Relaxed structures from a DFT study of the ligand transfer F* + Al(CH3)3 → CH3* + AlF(CH3)2, which hands CH3 to a top Zn atom (originally bonded to 5 F) on ZnF2(110)

They can include metastable forms and reference structures, such as a clean host or a free molecule. Learned potentials proposed many of the starting structures, and made any amorphous part.

A slab (AlC3F96H9Zn48), relaxed in r2SCAN+rVV10 with the first 40 atoms held:
157
Lattice="13.2354 0 0 6.6177 12.4841 0 0 0 27.5" pbc="T T F"
F 0.038 0 6
F 6.654 0 6
F 6.655 3.121 6
F 13.273 3.121 6
F 6.655 6.242 6
F 13.272 6.242 6
F 6.656 9.364 6
F 13.272 9.363 6
F 4.474 1.561 6.997
F 11.092 1.561 6.997
F 4.474 4.682 6.997
F 11.091 4.682 6.997
F 4.474 7.803 6.997
F 11.091 7.803 6.997
F 11.091 10.924 6.997
F 17.709 10.924 6.997
Zn 6.56 1.561 7.133
Zn 13.178 1.561 7.133
Zn 6.56 4.682 7.133
Zn 13.178 4.682 7.133
Zn 6.56 7.803 7.133
Zn 13.178 7.803 7.133
Zn 6.56 10.924 7.133
Zn 13.178 10.924 7.133
F 2.024 1.561 7.246
F 8.642 1.561 7.245
F 8.642 4.682 7.246
F 15.259 4.682 7.246
F 8.642 7.803 7.246
F 15.259 7.803 7.245
F 8.642 10.924 7.246
F 15.259 10.924 7.246
Zn 3.267 0 7.311
Zn 9.885 0 7.311
Zn 3.267 3.121 7.311
Zn 9.884 3.121 7.311
Zn 9.884 6.242 7.311
Zn 16.502 6.242 7.311
Zn 9.884 9.363 7.311
Zn 16.502 9.363 7.311
F 13.074 0.004 8.552
F 6.462 3.126 8.557
F 13.083 3.133 8.553
F 6.462 6.242 8.561
F 13.082 6.242 8.562
F 6.462 9.359 8.557
F 13.083 9.352 8.554
F 13.074 12.481 8.552
F 3.415 0.007 9.255
F 3.385 3.124 9.267
F 10.034 3.173 9.266
F 3.382 6.242 9.266
F 10.024 6.242 9.306
F 10.034 9.312 9.266
F 16.62 9.361 9.267
F 16.65 12.477 9.255
F 1.329 1.551 10.408
F 7.934 1.559 10.408
F 7.934 10.926 10.407
F 14.564 10.934 10.408
Zn 9.927 1.567 10.502
Zn 13.235 3.107 10.53
F 7.939 4.692 10.481
F 14.548 4.697 10.483
F 7.939 7.793 10.48
F 14.548 7.788 10.482
Zn 13.235 9.378 10.531
Zn 9.927 10.919 10.502
Zn 6.619 0.006 10.556
Zn 3.31 1.562 10.565
Zn 6.623 3.124 10.555
Zn 3.308 4.681 10.556
Zn 6.611 6.243 10.562
Zn 13.224 6.243 10.558
Zn 16.543 7.804 10.556
Zn 6.623 9.361 10.555
Zn 16.546 10.923 10.565
Zn 6.62 12.479 10.556
F 5.292 1.56 10.665
F 11.919 1.553 10.658
F 5.288 4.677 10.657
Zn 9.927 4.723 10.667
F 11.934 4.688 10.727
F 5.288 7.809 10.657
Zn 9.927 7.762 10.666
F 11.934 7.797 10.727
F 11.919 10.932 10.658
F 18.528 10.924 10.665
F 9.828 0.007 11.835
F 9.823 3.069 11.809
F 9.823 9.415 11.809
F 9.827 12.479 11.836
F 3.215 3.129 11.863
F 16.459 6.242 11.856
F 16.451 9.356 11.863
F 9.859 6.243 12.019
F 13.468 3.035 12.517
F 13.467 9.449 12.516
F 6.787 0.012 12.559
F 6.714 3.098 12.551
F 6.663 6.243 12.561
F 6.715 9.387 12.552
F 6.787 12.474 12.558
F 13.423 6.243 12.653
F 11.311 4.545 13.703
F 11.311 7.939 13.709
Zn 3.356 0.014 13.787
Zn 3.358 3.126 13.814
Zn 9.998 3.085 13.754
Zn 13.294 4.601 13.837
Zn 3.361 6.243 13.801
Zn 13.294 7.885 13.841
Zn 9.999 9.4 13.754
Zn 16.594 9.359 13.814
Zn 16.592 12.472 13.786
F 11.242 1.526 13.88
F 4.599 1.562 13.868
F 4.576 4.685 13.942
F 4.577 7.801 13.942
F 17.834 10.924 13.867
F 11.242 10.96 13.879
Zn 13.31 1.527 13.992
Zn 6.686 1.573 13.99
F 8.724 4.55 13.955
Zn 6.692 4.675 13.976
Zn 6.693 7.81 13.977
F 8.725 7.935 13.957
Zn 6.687 10.911 13.988
Zn 13.31 10.959 13.991
F 8.773 1.534 14.115
F 2.155 1.576 14.147
F 15.342 4.704 14.111
Zn 9.918 6.242 14.136
F 15.343 7.781 14.111
F 15.39 10.91 14.143
F 8.774 10.951 14.116
F 6.605 0.017 15.139
F 6.553 3.124 15.13
F 13.247 3.135 15.09
F 6.687 6.242 15.116
F 6.551 9.361 15.13
F 13.25 9.352 15.091
F 19.84 12.468 15.138
F 13.221 6.244 15.307
H 11.024 5.298 16.107
C 10.458 6.236 16.065
H 11.013 7.18 16.116
H 9.669 6.228 16.813
Al 12.619 6.245 17.003
H 12.547 3.676 17.351
H 12.509 8.814 17.357
C 12.95 4.545 17.873
C 12.944 7.952 17.864
H 14.02 8.147 17.933
H 14.026 4.371 17.976
H 12.538 4.554 18.887
H 12.563 7.933 18.89

A slab (AlC3F96H9Zn48), relaxed in r2SCAN+rVV10 with the first 40 atoms held:
157
Lattice="13.2354 0 0 6.6177 12.4841 0 0 0 27.5" pbc="T T F"
F 0.038 0 6
F 6.654 0 6
F 6.655 3.121 6
F 13.273 3.121 6
F 6.655 6.242 6
F 13.272 6.242 6
F 6.656 9.364 6
F 13.272 9.363 6
F 4.474 1.561 6.997
F 11.092 1.561 6.997
F 4.474 4.682 6.997
F 11.091 4.682 6.997
F 4.474 7.803 6.997
F 11.091 7.803 6.997
F 11.091 10.924 6.997
F 17.709 10.924 6.997
Zn 6.56 1.561 7.133
Zn 13.178 1.561 7.133
Zn 6.56 4.682 7.133
Zn 13.178 4.682 7.133
Zn 6.56 7.803 7.133
Zn 13.178 7.803 7.133
Zn 6.56 10.924 7.133
Zn 13.178 10.924 7.133
F 2.024 1.561 7.246
F 8.642 1.561 7.245
F 8.642 4.682 7.246
F 15.259 4.682 7.246
F 8.642 7.803 7.246
F 15.259 7.803 7.245
F 8.642 10.924 7.246
F 15.259 10.924 7.246
Zn 3.267 0 7.311
Zn 9.885 0 7.311
Zn 3.267 3.121 7.311
Zn 9.884 3.121 7.311
Zn 9.884 6.242 7.311
Zn 16.502 6.242 7.311
Zn 9.884 9.363 7.311
Zn 16.502 9.363 7.311
F 13.082 9.354 8.546
F 13.08 0.001 8.557
F 6.464 3.126 8.555
F 13.087 3.13 8.556
F 6.463 6.243 8.559
F 13.083 6.243 8.559
F 6.467 9.361 8.56
F 13.076 12.482 8.551
F 3.379 3.12 9.268
F 10.023 3.173 9.263
F 3.379 6.241 9.266
F 10.014 6.248 9.299
F 10.02 9.32 9.276
F 16.614 9.362 9.267
F 10.012 12.483 9.262
F 16.647 12.473 9.255
F 1.323 1.553 10.437
F 7.931 1.558 10.419
F 7.932 10.926 10.438
F 14.56 10.938 10.419
Zn 9.926 1.565 10.495
Zn 6.616 3.122 10.549
Zn 13.23 3.109 10.542
F 7.932 4.693 10.493
F 14.548 4.691 10.48
F 7.936 7.794 10.49
F 14.547 7.789 10.478
Zn 13.23 9.379 10.516
Zn 9.922 10.914 10.533
Zn 6.611 0.007 10.554
Zn 3.304 1.558 10.566
Zn 3.304 4.678 10.556
F 5.284 4.677 10.648
Zn 6.604 6.246 10.556
Zn 13.222 6.239 10.552
F 5.283 7.814 10.649
Zn 16.539 7.802 10.556
Zn 6.621 9.361 10.56
F 11.912 10.934 10.644
Zn 16.543 10.92 10.568
Zn 6.614 12.478 10.564
F 5.285 1.56 10.65
F 11.918 1.553 10.65
Zn 9.922 4.728 10.658
F 11.93 4.687 10.713
Zn 9.927 7.775 10.665
F 11.934 7.798 10.711
F 18.525 10.919 10.67
F 9.841 0.009 11.834
F 9.847 3.068 11.796
F 3.211 3.128 11.87
F 16.472 6.239 11.858
F 9.833 9.407 11.855
F 16.444 9.353 11.866
F 9.842 12.482 11.854
F 9.886 6.253 11.99
F 6.676 3.089 12.544
F 13.431 3.062 12.539
F 13.416 9.444 12.495
F 6.748 0.016 12.559
F 13.418 6.233 12.628
F 6.626 6.26 12.555
F 6.729 9.379 12.562
F 6.756 12.482 12.57
Zn 9.949 3.093 13.742
F 11.264 4.577 13.728
F 11.259 7.868 13.725
Zn 3.365 0.01 13.807
Zn 3.31 3.131 13.823
F 8.706 4.595 13.807
Zn 3.372 6.243 13.803
Zn 13.278 7.888 13.805
Zn 9.968 9.382 13.821
Zn 16.559 9.358 13.82
Zn 16.613 12.479 13.784
F 4.579 1.578 13.915
F 11.223 1.557 13.895
Zn 13.265 4.63 13.877
Zn 6.676 4.679 13.937
F 11.232 10.935 13.905
F 17.83 10.909 13.888
Zn 13.29 1.549 14.011
Zn 6.668 1.581 13.999
F 4.558 4.668 13.956
F 4.568 7.817 13.966
Zn 6.69 7.815 13.978
F 8.744 7.869 14.027
Zn 6.678 10.922 14.001
Zn 13.303 10.973 13.982
F 8.757 1.53 14.093
F 2.13 1.569 14.136
F 15.316 4.728 14.129
Zn 10.015 6.226 14.125
F 15.331 7.757 14.089
F 15.386 10.936 14.103
F 8.763 10.959 14.123
F 13.357 9.357 15.047
F 6.586 0.024 15.141
F 6.626 3.148 15.123
F 13.23 3.16 15.117
F 6.655 6.234 15.106
F 6.601 9.363 15.136
F 19.809 12.481 15.145
F 12.85 6.333 15.18
H 8.742 5.952 15.871
H 10.82 8.979 16.105
C 9.783 5.741 16.159
H 9.854 4.659 16.292
Al 11.695 6.562 16.578
C 11.315 8.453 16.936
H 9.743 6.169 17.173
H 12.187 9.056 17.187
H 12.501 4.322 17.526
H 10.617 8.514 17.779
C 12.439 5.347 17.905
H 13.456 5.638 18.185
H 11.856 5.317 18.829

A slab (AlC3F96H9Zn48), relaxed in r2SCAN+rVV10 with the first 40 atoms held:
157
Lattice="13.2354 0 0 6.6177 12.4841 0 0 0 27.5" pbc="T T F"
F 0.038 0 6
F 6.654 0 6
F 6.655 3.121 6
F 13.273 3.121 6
F 6.655 6.242 6
F 13.272 6.242 6
F 6.656 9.364 6
F 13.272 9.363 6
F 4.474 1.561 6.997
F 11.092 1.561 6.997
F 4.474 4.682 6.997
F 11.091 4.682 6.997
F 4.474 7.803 6.997
F 11.091 7.803 6.997
F 11.091 10.924 6.997
F 17.709 10.924 6.997
Zn 6.56 1.561 7.133
Zn 13.178 1.561 7.133
Zn 6.56 4.682 7.133
Zn 13.178 4.682 7.133
Zn 6.56 7.803 7.133
Zn 13.178 7.803 7.133
Zn 6.56 10.924 7.133
Zn 13.178 10.924 7.133
F 2.024 1.561 7.246
F 8.642 1.561 7.245
F 8.642 4.682 7.246
F 15.259 4.682 7.246
F 8.642 7.803 7.246
F 15.259 7.803 7.245
F 8.642 10.924 7.246
F 15.259 10.924 7.246
Zn 3.267 0 7.311
Zn 9.885 0 7.311
Zn 3.267 3.121 7.311
Zn 9.884 3.121 7.311
Zn 9.884 6.242 7.311
Zn 16.502 6.242 7.311
Zn 9.884 9.363 7.311
Zn 16.502 9.363 7.311
F 13.076 3.125 8.549
F 13.082 6.253 8.545
F 6.462 3.119 8.558
F 6.466 6.245 8.56
F 6.462 9.362 8.557
F 13.085 9.361 8.558
F 13.085 12.474 8.556
F 19.695 12.481 8.552
F 9.995 0 9.267
F 3.412 3.132 9.255
F 10.011 3.136 9.264
F 3.375 6.246 9.268
F 10.018 6.284 9.288
F 10.015 9.339 9.298
F 16.609 9.365 9.267
F 10.031 12.438 9.259
F 1.316 1.559 10.411
F 7.937 1.563 10.43
F 7.93 4.682 10.445
F 14.563 4.668 10.411
Zn 6.611 0.013 10.543
Zn 13.23 0 10.545
Zn 3.31 1.562 10.498
Zn 13.232 3.112 10.547
Zn 13.228 6.225 10.509
F 7.934 7.809 10.505
F 14.545 7.821 10.49
Zn 13.219 9.368 10.549
F 7.926 10.917 10.48
F 14.546 10.912 10.483
Zn 9.92 1.565 10.552
F 11.902 1.563 10.647
Zn 6.618 3.128 10.566
Zn 3.309 4.686 10.566
Zn 9.922 4.701 10.564
Zn 6.619 6.244 10.56
F 5.281 7.794 10.643
Zn 16.538 7.805 10.557
Zn 6.605 9.36 10.551
Zn 9.92 10.881 10.622
Zn 16.538 10.927 10.557
F 18.516 10.93 10.641
F 5.302 1.57 10.655
F 5.289 4.682 10.665
F 11.916 4.669 10.651
Zn 9.925 7.811 10.702
F 11.938 7.807 10.718
F 11.933 10.92 10.711
F 3.232 0.05 11.788
F 3.228 3.116 11.838
F 9.822 3.105 11.845
F 9.832 6.186 11.904
F 16.456 6.252 11.868
F 16.475 9.366 11.863
F 16.444 12.476 11.868
F 9.874 9.381 11.96
F 0.052 0.032 12.541
F 6.814 0.058 12.546
F 13.398 3.087 12.549
F 13.449 6.15 12.486
F 6.598 9.36 12.549
F 6.761 3.122 12.574
F 6.69 6.221 12.562
F 13.427 9.391 12.642
F 11.265 7.769 13.609
Zn 3.337 0.034 13.73
F 11.262 11.022 13.728
Zn 3.389 3.128 13.787
Zn 9.988 3.103 13.792
F 11.263 4.634 13.812
Zn 3.337 6.245 13.82
Zn 13.28 7.708 13.768
Zn 16.601 9.357 13.808
F 8.701 11.025 13.796
Zn 16.541 12.468 13.819
F 11.199 1.534 13.912
F 4.613 1.564 13.893
F 4.606 4.698 13.915
Zn 9.996 6.232 13.925
F 8.731 7.781 13.915
Zn 6.667 10.93 13.929
Zn 13.254 10.969 13.882
Zn 13.289 1.539 13.996
Zn 6.678 1.565 14.017
Zn 13.318 4.62 13.954
Zn 6.698 4.682 14.003
F 4.571 7.79 13.995
Zn 6.692 7.796 13.962
F 17.784 10.933 13.968
F 8.748 1.541 14.146
F 2.147 1.594 14.098
F 8.78 4.63 14.134
F 15.394 4.67 14.104
F 15.329 7.839 14.078
Zn 9.99 9.388 14.065
F 15.304 10.867 14.146
F 13.356 6.243 15.039
F 6.579 3.119 15.148
F 13.206 3.099 15.135
F 6.659 6.251 15.133
F 6.682 9.377 15.101
F 13.216 12.428 15.125
F 6.621 12.457 15.122
F 12.759 9.137 15.223
H 11.32 6.16 15.683
H 8.791 9.836 15.838
H 9.656 6.902 15.97
C 9.845 9.877 16.142
C 10.707 6.827 16.3
H 10.106 10.93 16.281
Al 11.509 8.65 16.46
H 9.719 9.471 17.161
H 10.639 6.299 17.257
C 12.358 9.19 18.125
H 12.676 10.236 18.102
H 13.255 8.592 18.315
H 11.71 9.067 18.998

A slab (CF95H3Zn48), relaxed in r2SCAN+rVV10 with the first 40 atoms held:
147
Lattice="13.2354 0 0 6.6177 12.4841 0 0 0 27.5" pbc="T T F"
F 0.038 0 6
F 6.654 0 6
F 6.655 3.121 6
F 13.273 3.121 6
F 6.655 6.242 6
F 13.272 6.242 6
F 6.656 9.364 6
F 13.272 9.363 6
F 4.474 1.561 6.997
F 11.092 1.561 6.997
F 4.474 4.682 6.997
F 11.091 4.682 6.997
F 4.474 7.803 6.997
F 11.091 7.803 6.997
F 11.091 10.924 6.997
F 17.709 10.924 6.997
Zn 6.56 1.561 7.133
Zn 13.178 1.561 7.133
Zn 6.56 4.682 7.133
Zn 13.178 4.682 7.133
Zn 6.56 7.803 7.133
Zn 13.178 7.803 7.133
Zn 6.56 10.924 7.133
Zn 13.178 10.924 7.133
F 2.024 1.561 7.246
F 8.642 1.561 7.245
F 8.642 4.682 7.246
F 15.259 4.682 7.246
F 8.642 7.803 7.246
F 15.259 7.803 7.245
F 8.642 10.924 7.246
F 15.259 10.924 7.246
Zn 3.267 0 7.311
Zn 9.885 0 7.311
Zn 3.267 3.121 7.311
Zn 9.884 3.121 7.311
Zn 9.884 6.242 7.311
Zn 16.502 6.242 7.311
Zn 9.884 9.363 7.311
Zn 16.502 9.363 7.311
F 13.08 0.002 8.55
F 6.458 3.148 8.545
F 6.458 9.337 8.546
F 13.08 12.482 8.549
F 13.085 3.124 8.555
F 6.471 6.242 8.572
F 13.085 6.242 8.558
F 13.085 9.361 8.555
F 3.398 0.004 9.255
F 3.426 3.13 9.267
F 9.977 3.184 9.272
F 3.447 6.242 9.267
F 9.945 6.242 9.315
F 9.977 9.3 9.272
F 16.661 9.354 9.267
F 16.634 12.481 9.254
F 7.927 1.533 10.391
F 1.328 1.571 10.433
F 14.573 4.683 10.427
F 14.573 7.802 10.427
F 14.563 10.914 10.433
F 7.927 10.951 10.391
Zn 9.924 1.57 10.504
Zn 6.615 3.086 10.501
Zn 6.615 9.398 10.501
Zn 9.924 10.915 10.504
Zn 13.231 0.02 10.562
F 5.284 1.533 10.609
Zn 3.303 1.56 10.564
F 11.914 1.57 10.647
Zn 13.23 3.132 10.554
Zn 3.313 4.68 10.559
F 7.899 4.699 10.595
Zn 6.606 6.242 10.563
Zn 13.233 6.242 10.557
F 7.899 7.785 10.595
Zn 16.548 7.804 10.559
Zn 13.23 9.353 10.554
F 11.914 10.915 10.646
Zn 16.538 10.924 10.564
F 18.519 10.951 10.609
Zn 13.231 12.465 10.562
F 5.314 4.692 10.74
Zn 9.924 4.726 10.697
F 11.917 4.686 10.669
F 5.314 7.793 10.74
Zn 9.924 7.758 10.698
F 11.917 7.799 10.668
F 9.833 0.005 11.838
F 9.796 3.056 11.816
F 9.796 9.429 11.816
F 9.833 12.479 11.838
F 3.271 3.13 11.869
F 16.483 6.242 11.857
F 16.507 9.355 11.869
F 9.863 6.242 12.024
F 6.655 2.927 12.483
F 13.435 3.105 12.541
F 13.451 6.242 12.538
F 13.435 9.379 12.541
F 6.655 9.558 12.483
F 0.124 0.029 12.571
F 13.361 12.455 12.571
F 6.623 6.242 12.785
Zn 6.654 4.481 13.713
F 11.242 4.542 13.689
F 11.242 7.942 13.69
Zn 6.655 8.003 13.713
Zn 3.329 0.005 13.792
Zn 3.351 3.122 13.827
Zn 9.947 3.101 13.779
Zn 16.533 6.242 13.803
Zn 9.947 9.384 13.779
Zn 16.586 9.363 13.827
Zn 16.565 12.48 13.792
F 11.195 1.534 13.888
F 4.581 1.563 13.929
F 8.601 4.526 13.866
F 8.601 7.959 13.865
F 17.817 10.922 13.929
F 11.195 10.951 13.888
Zn 6.659 1.484 14.042
Zn 13.275 1.591 13.988
F 4.633 4.727 13.969
Zn 13.242 4.678 13.959
F 4.633 7.757 13.969
Zn 13.242 7.806 13.958
Zn 13.275 10.893 13.988
Zn 6.658 11 14.042
F 8.725 1.533 14.128
F 2.132 1.563 14.101
F 15.392 4.665 14.113
F 15.392 7.819 14.113
F 15.367 10.921 14.102
F 8.725 10.951 14.128
Zn 10.028 6.242 14.208
F 6.527 3.138 15.078
F 13.235 3.137 15.127
F 13.231 6.242 15.084
F 6.528 9.346 15.077
F 13.236 9.346 15.127
F 13.195 0.054 15.17
F 13.196 12.431 15.17
C 9.944 6.241 16.159
H 9.475 5.33 16.536
H 9.371 7.092 16.533
H 10.957 6.3 16.558
